Relaxed structures: amorphous Al0.7Sn0.3O1N0.43 on GaN

The learned potential PET-MAD made the insulator by melting and quenching. DFT then relaxed each cell, the stacks only partly.

A periodic stack with two interfaces, and hydrogen caps where the channel is cut (Al37Ga120H18N145O59Sn16), relaxed in r2SCAN:
395
Lattice="9.5674 5.5237 0 -9.5674 5.5237 0 0 0 46.2142" pbc="T T T"
Ga -4.719 2.725 0.028
Ga 6.387 5.535 0.021
Ga 3.193 5.52 0.139
Ga 0.047 5.583 0.118
Ga 0.053 11.001 0.062
Ga 1.656 8.266 0.164
N 0.036 1.821 0.598
N -3.107 1.852 0.637
N -4.744 4.608 0.571
N -1.556 4.613 0.621
N -6.352 7.359 0.579
N -3.199 7.36 0.649
N -1.584 10.123 0.638
N -7.9 4.613 0.662
N 1.601 4.584 0.674
N 4.805 4.604 0.661
N 3.276 7.35 0.728
N 0.005 7.417 0.695
Ga -4.782 4.612 2.547
Ga -6.375 7.36 2.545
Ga -3.173 1.844 2.583
Ga 0.003 1.843 2.561
Ga -7.957 4.615 2.601
Ga -1.598 4.6 2.581
Ga 1.592 4.591 2.611
Ga 4.792 4.598 2.607
Ga -3.19 7.365 2.58
Ga -0.011 7.378 2.616
Ga 3.207 7.365 2.644
Ga -1.594 10.121 2.578
N 0 0 3.237
N -4.784 2.762 3.237
N -1.595 2.762 3.237
N 1.595 2.762 3.237
N 4.784 2.762 3.237
N -6.378 5.524 3.237
N -3.189 5.524 3.237
N 0 5.524 3.237
N 3.189 5.524 3.237
N 6.378 5.524 3.237
N -1.595 8.286 3.237
N 1.595 8.286 3.237
Ga 0 0 5.194
Ga -4.784 2.762 5.194
Ga -1.595 2.762 5.194
Ga 1.595 2.762 5.194
Ga 4.784 2.762 5.194
Ga -6.378 5.524 5.194
Ga -3.189 5.524 5.194
Ga 0 5.524 5.194
Ga 3.189 5.524 5.194
Ga 6.378 5.524 5.194
Ga -1.595 8.286 5.194
Ga 1.595 8.286 5.194
N -3.189 1.841 5.835
N 0 1.841 5.835
N 3.189 1.841 5.835
N -7.973 4.603 5.835
N -4.784 4.603 5.835
N -1.595 4.603 5.835
N 1.595 4.603 5.835
N 4.784 4.603 5.835
N 7.973 4.603 5.835
N -3.189 7.365 5.835
N 0 7.365 5.835
N 3.189 7.365 5.835
Ga -3.189 1.841 7.792
Ga 0 1.841 7.792
Ga 3.189 1.841 7.792
Ga -7.973 4.603 7.792
Ga -4.784 4.603 7.792
Ga -1.595 4.603 7.792
Ga 1.595 4.603 7.792
Ga 4.784 4.603 7.792
Ga 7.973 4.603 7.792
Ga -3.189 7.365 7.792
Ga 0 7.365 7.792
Ga 3.189 7.365 7.792
N 0 0 8.432
N -4.784 2.762 8.432
N -1.595 2.762 8.432
N 1.595 2.762 8.432
N 4.784 2.762 8.432
N -6.378 5.524 8.432
N -3.189 5.524 8.432
N 0 5.524 8.432
N 3.189 5.524 8.432
N 6.378 5.524 8.432
N -1.595 8.286 8.432
N 1.595 8.286 8.432
Ga 0 0 10.389
Ga -4.784 2.762 10.389
Ga -1.595 2.762 10.389
Ga 1.595 2.762 10.389
Ga 4.784 2.762 10.389
Ga -6.378 5.524 10.389
Ga -3.189 5.524 10.389
Ga 0 5.524 10.389
Ga 3.189 5.524 10.389
Ga 6.378 5.524 10.389
Ga -1.595 8.286 10.389
Ga 1.595 8.286 10.389
N -3.189 1.841 11.029
N 0 1.841 11.029
N 3.189 1.841 11.029
N -7.973 4.603 11.029
N -4.784 4.603 11.029
N -1.595 4.603 11.029
N 1.595 4.603 11.029
N 4.784 4.603 11.029
N 7.973 4.603 11.029
N -3.189 7.365 11.029
N 0 7.365 11.029
N 3.189 7.365 11.029
H -3.189 1.841 12.049
H 0 1.841 12.049
H 3.189 1.841 12.049
H -7.973 4.603 12.049
H -1.595 4.603 12.049
H 4.784 4.603 12.049
H -3.189 7.365 12.049
H 0 7.365 12.049
H 3.189 7.365 12.049
H -3.189 1.841 16.009
H 0 1.841 16.009
H 3.189 1.841 16.009
H -7.973 4.603 16.009
H -1.595 4.603 16.009
H 4.784 4.603 16.009
H -3.189 7.365 16.009
H 0 7.365 16.009
H 3.189 7.365 16.009
N -3.189 1.841 17.029
N 0 1.841 17.029
N 3.189 1.841 17.029
N -7.973 4.603 17.029
N -4.784 4.603 17.029
N -1.595 4.603 17.029
N 1.595 4.603 17.029
N 4.784 4.603 17.029
N 7.973 4.603 17.029
N -3.189 7.365 17.029
N 0 7.365 17.029
N 3.189 7.365 17.029
Ga 0 0 17.669
Ga -4.784 2.762 17.669
Ga -1.595 2.762 17.669
Ga 1.595 2.762 17.669
Ga 4.784 2.762 17.669
Ga -6.378 5.524 17.669
Ga -3.189 5.524 17.669
Ga 0 5.524 17.669
Ga 3.189 5.524 17.669
Ga 6.378 5.524 17.669
Ga -1.595 8.286 17.669
Ga 1.595 8.286 17.669
N 0 0 19.626
N -4.784 2.762 19.626
N -1.595 2.762 19.626
N 1.595 2.762 19.626
N 4.784 2.762 19.626
N -6.378 5.524 19.626
N -3.189 5.524 19.626
N 0 5.524 19.626
N 3.189 5.524 19.626
N 6.378 5.524 19.626
N -1.595 8.286 19.626
N 1.595 8.286 19.626
Ga -3.189 1.841 20.266
Ga 0 1.841 20.266
Ga 3.189 1.841 20.266
Ga -7.973 4.603 20.266
Ga -4.784 4.603 20.266
Ga -1.595 4.603 20.266
Ga 1.595 4.603 20.266
Ga 4.784 4.603 20.266
Ga 7.973 4.603 20.266
Ga -3.189 7.365 20.266
Ga 0 7.365 20.266
Ga 3.189 7.365 20.266
N -3.189 1.841 22.223
N 0 1.841 22.223
N 3.189 1.841 22.223
N -7.973 4.603 22.223
N -4.784 4.603 22.223
N -1.595 4.603 22.223
N 1.595 4.603 22.223
N 4.784 4.603 22.223
N 7.973 4.603 22.223
N -3.189 7.365 22.223
N 0 7.365 22.223
N 3.189 7.365 22.223
Ga 0 0 22.863
Ga -4.784 2.762 22.863
Ga -1.595 2.762 22.863
Ga 1.595 2.762 22.863
Ga 4.784 2.762 22.863
Ga -6.378 5.524 22.863
Ga -3.189 5.524 22.863
Ga 0 5.524 22.863
Ga 3.189 5.524 22.863
Ga 6.378 5.524 22.863
Ga -1.595 8.286 22.863
Ga 1.595 8.286 22.863
N 0 0 24.82
N -4.784 2.762 24.82
N -1.595 2.762 24.82
N 1.595 2.762 24.82
N 4.784 2.762 24.82
N -6.378 5.524 24.82
N -3.189 5.524 24.82
N 0 5.524 24.82
N 3.189 5.524 24.82
N 6.378 5.524 24.82
N -1.595 8.286 24.82
N 1.595 8.286 24.82
Ga 3.171 1.836 25.431
Ga -3.193 1.855 25.446
Ga 1.586 4.61 25.446
Ga 4.776 4.621 25.439
Ga -0.013 1.842 25.455
Ga -4.788 4.594 25.457
Ga -1.6 4.598 25.477
Ga -3.169 7.352 25.465
Ga 0.002 7.361 25.496
Ga 3.183 7.379 25.486
Ga -1.588 10.126 25.472
Ga 1.587 10.117 25.479
N -0.036 1.855 27.379
N 3.155 1.86 27.421
N -4.85 4.576 27.373
N -1.65 4.59 27.403
N 1.562 4.624 27.372
N 4.74 4.617 27.445
N 7.964 4.605 27.422
N 3.149 7.38 27.435
N 6.329 7.375 27.368
N 1.562 10.111 27.428
N -0.036 7.34 27.464
N -3.193 7.361 27.473
Ga 4.77 2.761 27.805
Ga 1.536 2.8 28
Ga -6.405 5.513 28.008
Ga 3.12 5.552 28.045
Ga 6.357 5.561 27.987
Ga 0.008 0.037 28.062
Ga -1.665 2.745 28.08
Ga -3.272 5.461 28.134
Ga -0.062 5.475 28.057
Ga -1.59 8.297 28.111
Ga 4.763 8.278 28.079
Ga 1.548 8.268 28.173
O 1.291 2.993 29.818
O -6.397 5.618 29.849
O 6.519 5.573 29.809
N -3.443 5.169 29.923
O -0.142 5.239 29.923
O 2.834 5.561 29.88
O 4.762 7.916 29.924
N -0.007 0.204 29.991
N -1.678 2.705 29.983
O -1.42 8.594 29.983
N 1.477 8.297 30.091
Al 7.952 4.8 30.489
Al -0.048 2.029 30.571
Al -1.918 4.518 30.674
Al 1.499 4.647 30.714
Al -4.97 5.154 30.873
Sn -7.988 4.788 30.997
Sn 3.094 7.362 31.075
Sn 6.397 7.279 31.221
Sn -0.289 7.473 31.438
O -4.223 8.429 31.493
O -6.224 3.935 31.736
O -1.558 5.861 31.892
O 1.293 6.259 31.99
O 7.59 5.487 32.082
O 0.111 2.421 32.227
O -2.545 3.555 32.244
N 2.375 3.929 32.226
Sn 4.358 4.368 32.346
N 4.658 6.488 32.296
O 0.315 9.345 32.291
O -4.812 5.887 32.475
O -7.494 6.064 32.644
O -1.765 8.242 32.811
Al 1.656 2.296 33.002
Sn -3.535 7.323 33.124
Al -1.147 9.878 33.177
Al -1.774 4.768 33.301
Al -6.155 4.953 33.426
Al 1.532 5.01 33.674
N -5.269 3.352 34.082
O 5.228 3.551 34.068
O -0.263 5.088 34.208
Al 4.28 7.064 34.241
O 1.703 3.233 34.532
N -2.837 5.752 34.526
N 2.713 6.079 34.563
O 8.491 4.967 34.762
N -6.117 5.766 35.139
Sn -4.425 4.582 35.402
N 5.575 6.287 35.432
O -0.75 7.689 35.447
Al -1.205 6.057 35.522
Al 5.288 4.402 35.674
Al 7.394 5.941 35.816
Al 2.146 3.455 36.193
Al -0.968 9.219 36.151
Al 2.187 6.486 36.251
O 3.923 3.627 36.556
O -1.334 1.61 36.711
N 6.875 4.247 36.656
Al -6.89 6.065 36.75
O -3.654 3.387 36.939
O 1.528 4.912 36.944
O 3.491 7.491 36.946
O 1.528 1.986 37.017
O -1.351 5.262 37.075
Al 5.202 7.159 37.129
O 0.082 10.093 37.215
O 1.066 7.266 37.433
O -5.479 6.695 37.703
Al -0.116 1.919 37.881
Al -2.358 4.134 37.914
O -6.805 4.706 37.951
Al 4.319 2.844 38.11
Al 6.505 4.523 38.439
Al 0.801 5.725 38.457
N 5.428 5.998 38.559
Sn 2.413 8.297 38.574
O -1.276 3.063 38.885
Al -5.442 5.38 38.938
Al -0.013 10.296 38.91
N -3.723 8.354 39.147
O 0.584 0.912 39.238
N -3.489 5.114 39.186
O 3.504 3.641 39.457
O 7.899 4.656 39.522
O 2.311 6.242 39.497
O -0.435 6.519 39.537
O 0.848 4.221 39.594
Sn -2.457 6.848 39.746
N 4.104 8.582 39.687
O 0.821 8.995 39.703
O -6.09 6.408 40.279
Sn 4.486 6.579 40.287
Al -0.523 3.562 40.467
Al 2.367 4.592 40.474
Al 1.579 1.345 40.698
Sn -3.754 3.706 40.702
Al 4.488 2.761 40.761
Al 0.037 7.797 40.809
Al -2.264 9.61 41.127
O -1.817 4.387 41.427
N 6.124 7.371 41.407
N -1.756 7.84 41.377
O 0.184 2.286 41.479
O 5.544 4.111 41.537
O 2.588 2.868 41.562
N 3.361 5.602 41.847
O -7.693 5.663 41.97
O -4.852 4.531 42.12
O -4.525 7.156 42.102
O 8.098 5.142 42.23
Al -5.908 5.981 42.178
N 1.229 8.024 42.151
O 0.687 4.735 42.355
Al 1.212 3.05 42.765
Sn 1.774 6.424 43.25
Sn -2.738 1.74 43.267
Sn 4.651 4.739 43.316
Sn -1.3 4.828 43.407
Sn 1.611 9.667 43.352
Al -3.306 7.445 43.472
Al -1.562 10 43.813
Al -4.611 4.444 43.861
N -6.258 5.239 44.138
N -1.363 2.917 44.179
N -3.14 5.615 44.175
O 1.695 2.718 44.336
O 4.877 2.951 44.306
N 6.394 5.532 44.285
N -1.897 8.309 44.269
O -4.361 2.79 44.376
O 0.054 10.51 44.449
O 3.144 5.481 44.498
O 0.077 5.829 44.493
O 2.009 8.078 44.605
Ga -1.518 2.78 46.115
Ga 1.62 2.758 46.122
Ga -6.361 5.535 46.053
Ga -1.612 8.259 46.105
Ga 4.801 2.782 46.194
Ga -3.127 5.559 46.17

A periodic stack with two interfaces, and hydrogen caps where the channel is cut (Al37Ga120H18N145O59Sn16), relaxed in r2SCAN:
395
Lattice="9.5674 5.5237 0 -9.5674 5.5237 0 0 0 47.7411" pbc="T T T"
Ga 0.017 0.013 0.011
Ga -4.774 2.766 0.01
Ga -3.154 5.514 0.018
Ga -4.766 8.218 0.034
Ga -6.362 5.504 0.067
Ga 3.205 5.526 0.065
Ga 6.385 5.539 0.103
Ga -1.578 8.296 0.083
Ga 0.031 5.518 0.154
N 0.022 1.831 0.633
N -1.581 4.577 0.631
N 7.989 4.616 0.642
N -6.388 7.35 0.639
N 3.18 7.4 0.61
N 1.596 10.088 0.589
N -3.183 1.861 0.652
N -4.736 4.598 0.655
N 1.61 4.579 0.693
N 4.811 4.561 0.668
N -3.151 7.345 0.678
N 0.037 7.383 0.658
Ga 0.004 1.846 2.576
Ga 3.179 1.845 2.59
Ga -3.186 1.853 2.596
Ga -4.774 4.601 2.606
Ga -1.598 4.592 2.593
Ga 1.599 4.591 2.616
Ga 4.785 4.595 2.611
Ga 7.977 4.608 2.61
Ga -3.186 7.362 2.618
Ga 0.017 7.374 2.603
Ga 3.18 7.378 2.574
Ga 1.592 10.113 2.567
N 0 0 3.237
N -4.784 2.762 3.237
N -1.595 2.762 3.237
N 1.595 2.762 3.237
N 4.784 2.762 3.237
N -6.378 5.524 3.237
N -3.189 5.524 3.237
N 0 5.524 3.237
N 3.189 5.524 3.237
N 6.378 5.524 3.237
N -1.595 8.286 3.237
N 1.595 8.286 3.237
Ga 0 0 5.194
Ga -4.784 2.762 5.194
Ga -1.595 2.762 5.194
Ga 1.595 2.762 5.194
Ga 4.784 2.762 5.194
Ga -6.378 5.524 5.194
Ga -3.189 5.524 5.194
Ga 0 5.524 5.194
Ga 3.189 5.524 5.194
Ga 6.378 5.524 5.194
Ga -1.595 8.286 5.194
Ga 1.595 8.286 5.194
N -3.189 1.841 5.834
N 0 1.841 5.834
N 3.189 1.841 5.834
N -7.973 4.603 5.834
N -4.784 4.603 5.834
N -1.595 4.603 5.834
N 1.595 4.603 5.834
N 4.784 4.603 5.834
N 7.973 4.603 5.834
N -3.189 7.365 5.834
N 0 7.365 5.834
N 3.189 7.365 5.834
Ga -3.189 1.841 7.792
Ga 0 1.841 7.792
Ga 3.189 1.841 7.792
Ga -7.973 4.603 7.792
Ga -4.784 4.603 7.792
Ga -1.595 4.603 7.792
Ga 1.595 4.603 7.792
Ga 4.784 4.603 7.792
Ga 7.973 4.603 7.792
Ga -3.189 7.365 7.792
Ga 0 7.365 7.792
Ga 3.189 7.365 7.792
N 0 0 8.432
N -4.784 2.762 8.432
N -1.595 2.762 8.432
N 1.595 2.762 8.432
N 4.784 2.762 8.432
N -6.378 5.524 8.432
N -3.189 5.524 8.432
N 0 5.524 8.432
N 3.189 5.524 8.432
N 6.378 5.524 8.432
N -1.595 8.286 8.432
N 1.595 8.286 8.432
Ga 0 0 10.389
Ga -4.784 2.762 10.389
Ga -1.595 2.762 10.389
Ga 1.595 2.762 10.389
Ga 4.784 2.762 10.389
Ga -6.378 5.524 10.389
Ga -3.189 5.524 10.389
Ga 0 5.524 10.389
Ga 3.189 5.524 10.389
Ga 6.378 5.524 10.389
Ga -1.595 8.286 10.389
Ga 1.595 8.286 10.389
N -3.189 1.841 11.029
N 0 1.841 11.029
N 3.189 1.841 11.029
N -7.973 4.603 11.029
N -4.784 4.603 11.029
N -1.595 4.603 11.029
N 1.595 4.603 11.029
N 4.784 4.603 11.029
N 7.973 4.603 11.029
N -3.189 7.365 11.029
N 0 7.365 11.029
N 3.189 7.365 11.029
H -3.189 1.841 12.049
H 0 1.841 12.049
H 3.189 1.841 12.049
H -7.973 4.603 12.049
H -1.595 4.603 12.049
H 4.784 4.603 12.049
H -3.189 7.365 12.049
H 0 7.365 12.049
H 3.189 7.365 12.049
H -3.189 1.841 16.009
H 0 1.841 16.009
H 3.189 1.841 16.009
H -7.973 4.603 16.009
H -1.595 4.603 16.009
H 4.784 4.603 16.009
H -3.189 7.365 16.009
H 0 7.365 16.009
H 3.189 7.365 16.009
N -3.189 1.841 17.029
N 0 1.841 17.029
N 3.189 1.841 17.029
N -7.973 4.603 17.029
N -4.784 4.603 17.029
N -1.595 4.603 17.029
N 1.595 4.603 17.029
N 4.784 4.603 17.029
N 7.973 4.603 17.029
N -3.189 7.365 17.029
N 0 7.365 17.029
N 3.189 7.365 17.029
Ga 0 0 17.669
Ga -4.784 2.762 17.669
Ga -1.595 2.762 17.669
Ga 1.595 2.762 17.669
Ga 4.784 2.762 17.669
Ga -6.378 5.524 17.669
Ga -3.189 5.524 17.669
Ga 0 5.524 17.669
Ga 3.189 5.524 17.669
Ga 6.378 5.524 17.669
Ga -1.595 8.286 17.669
Ga 1.595 8.286 17.669
N 0 0 19.626
N -4.784 2.762 19.626
N -1.595 2.762 19.626
N 1.595 2.762 19.626
N 4.784 2.762 19.626
N -6.378 5.524 19.626
N -3.189 5.524 19.626
N 0 5.524 19.626
N 3.189 5.524 19.626
N 6.378 5.524 19.626
N -1.595 8.286 19.626
N 1.595 8.286 19.626
Ga -3.189 1.841 20.266
Ga 0 1.841 20.266
Ga 3.189 1.841 20.266
Ga -7.973 4.603 20.266
Ga -4.784 4.603 20.266
Ga -1.595 4.603 20.266
Ga 1.595 4.603 20.266
Ga 4.784 4.603 20.266
Ga 7.973 4.603 20.266
Ga -3.189 7.365 20.266
Ga 0 7.365 20.266
Ga 3.189 7.365 20.266
N -3.189 1.841 22.223
N 0 1.841 22.223
N 3.189 1.841 22.223
N -7.973 4.603 22.223
N -4.784 4.603 22.223
N -1.595 4.603 22.223
N 1.595 4.603 22.223
N 4.784 4.603 22.223
N 7.973 4.603 22.223
N -3.189 7.365 22.223
N 0 7.365 22.223
N 3.189 7.365 22.223
Ga 0 0 22.863
Ga -4.784 2.762 22.863
Ga -1.595 2.762 22.863
Ga 1.595 2.762 22.863
Ga 4.784 2.762 22.863
Ga -6.378 5.524 22.863
Ga -3.189 5.524 22.863
Ga 0 5.524 22.863
Ga 3.189 5.524 22.863
Ga 6.378 5.524 22.863
Ga -1.595 8.286 22.863
Ga 1.595 8.286 22.863
N 0 0 24.82
N -4.784 2.762 24.82
N -1.595 2.762 24.82
N 1.595 2.762 24.82
N 4.784 2.762 24.82
N -6.378 5.524 24.82
N -3.189 5.524 24.82
N 0 5.524 24.82
N 3.189 5.524 24.82
N 6.378 5.524 24.82
N -1.595 8.286 24.82
N 1.595 8.286 24.82
Ga 1.59 4.607 25.438
Ga 0.005 1.833 25.451
Ga 3.19 1.844 25.455
Ga -7.981 4.609 25.491
Ga -4.786 4.611 25.47
Ga -1.607 4.615 25.469
Ga 4.786 4.597 25.456
Ga -3.182 7.363 25.517
Ga -0.005 7.376 25.472
Ga 3.178 7.369 25.454
Ga 6.377 7.362 25.47
Ga -1.584 10.117 25.479
N 0.002 1.851 27.381
N 3.169 1.859 27.39
N -8.002 4.633 27.447
N -4.819 4.616 27.41
N -1.636 4.638 27.433
N 1.572 4.627 27.363
N 4.778 4.595 27.4
N -0.009 7.387 27.404
N 3.153 7.369 27.387
N -1.584 10.11 27.401
N -3.191 1.846 27.45
N -3.188 7.352 27.485
Ga -1.573 2.797 27.966
Ga 1.582 2.779 27.991
Ga 3.179 5.527 27.966
Ga 6.38 5.483 28.013
Ga -6.407 5.556 28.047
Ga -0.014 5.565 28
Ga 4.74 8.294 28.009
Ga -0.041 0.025 28.147
Ga -4.805 8.269 28.081
Ga 1.564 8.311 28.091
Ga -3.242 5.508 28.162
Ga -1.562 8.29 28.19
O -1.299 2.775 29.841
O 1.59 3.179 29.828
O 4.466 8.161 29.821
O 6.65 5.355 29.852
O -0.064 5.518 29.866
O 3.21 5.491 29.85
O -6.504 5.739 29.92
N 4.6 2.724 29.991
O -3.654 5.271 29.996
N 1.537 8.257 30.007
N -0.108 0.208 30.057
N -1.44 8.163 30.088
Al -1.705 1.068 30.482
Al 0.047 3.822 30.535
Al 3.12 3.794 30.549
Al 2.99 7.135 30.626
Sn -8.103 4.701 30.79
Al -4.94 6.3 30.885
Al -0.001 7.112 30.859
Sn -3.156 8.927 30.859
Sn -4.011 3.537 31.336
O -2.894 1.739 31.618
O 1.613 6.599 31.89
O 4.065 7.233 32.054
O -3.74 7.256 32.061
O 0.247 3.939 32.196
N -5.277 4.901 32.187
O 3.112 3.71 32.259
O -0.928 6.585 32.409
O 5.947 4.612 32.525
O -2.558 4.349 32.624
O 1.534 10.133 32.728
Al -2.601 6.154 32.843
Al 5.548 6.433 32.773
Al 0.263 5.397 33.092
Al 2.731 6.813 33.351
Al -6.48 4.493 33.53
Sn 4.381 3.83 33.688
O 4.187 5.821 34.018
O -3.515 2.069 34.06
O 1.407 6.066 34.283
O 3.217 8.348 34.268
O -3.142 5.982 34.529
Sn -2.373 3.786 34.623
O -0.584 4.772 34.683
O -6.217 5.551 35.002
Al 4.677 7.847 35.174
N 4.381 2.688 35.284
Al -4.648 6.414 35.327
Al 0.777 5.349 35.814
O -3.957 3.736 35.916
O 0.802 10.027 35.96
O -1.634 2.452 36.099
O -1.33 8.186 36.122
O 1.554 2.013 36.209
O 2.465 4.751 36.244
Al -7.558 5.717 36.237
Al 3.013 3.106 36.515
Sn 7.558 4.845 36.461
Al 0.348 8.495 36.627
O 1.259 6.946 36.786
N 4.575 6.953 36.774
Al -0.036 2.551 36.909
Al 2.933 6.267 37.09
O -4.065 6.473 37.066
O 0.031 4.341 37.203
Al -2.578 7.476 37.186
Sn -3.306 2.414 37.546
O -3.077 9.053 37.782
N -6.778 5.484 37.897
O -0.17 1.529 38.279
N 3.667 2.96 38.269
O -1.526 6.654 38.337
Al -5.332 6.56 38.357
O 0.116 8.981 38.373
Al -1.036 4.924 38.5
N 6.708 6.048 38.584
Sn 5.042 4.662 38.67
N -2.425 3.77 38.794
O 3.103 5.704 38.766
Sn -7.904 4.636 39.323
Al -0.324 7.506 39.407
Al -1.248 0.967 39.473
O 0.129 5.552 39.751
Al 1.835 5.957 39.919
O 1.364 7.692 40.037
Al 3.426 2.665 40.138
N -5.115 6.693 40.175
N 0.047 10.909 40.524
Al -2.674 3.424 40.561
O 4.603 3.992 40.63
O -1.302 8.105 40.848
N -6.644 4.105 40.884
O -4.013 2.341 41.014
N -1.452 2.047 41.075
O 1.935 2.689 41.09
Sn -5.019 5.147 41.419
O 2.688 6.209 41.413
Al 2.355 8.063 41.53
Al -0.977 9.745 41.533
N -2.946 4.927 41.606
Sn 0.425 1.621 41.749
O 6.952 4.928 41.82
Al 6.601 6.801 41.925
Al 5.551 3.839 42.086
Sn -2.096 6.637 42.124
N 0.853 8.535 42.794
O -3.619 7.824 42.861
Al 3.21 5.907 43.006
N -0.062 9.396 43.187
O 4.46 4.682 43.272
O 3.198 7.677 43.287
N -5.434 5.143 43.489
O 6.244 6.915 43.581
N -0.846 6.655 43.668
O 1.673 5.481 43.782
Al 0.938 7.091 44.035
Sn -6.211 3.637 44.716
Sn -0.026 1.849 44.831
Sn -4.728 6.462 44.823
Al -0.112 9.349 45.144
Al 6.316 7.338 45.201
Sn 4.699 4.489 45.267
Al -1.409 6.479 45.331
Al 1.523 4.693 45.374
N 1.496 8.387 45.518
N -1.69 2.51 45.787
O -4.702 2.736 45.837
N 1.434 2.916 45.753
O -0.033 10.971 45.839
O -2.966 5.798 45.86
N -4.601 8.155 45.868
O -6.069 5.351 46
N 3.103 5.426 45.956
O 0.066 5.637 46.008
O 6.172 5.658 45.973
O -1.298 8.229 45.954
Ga 1.593 8.255 47.546
Ga -1.557 2.739 47.639
Ga 1.6 2.755 47.642
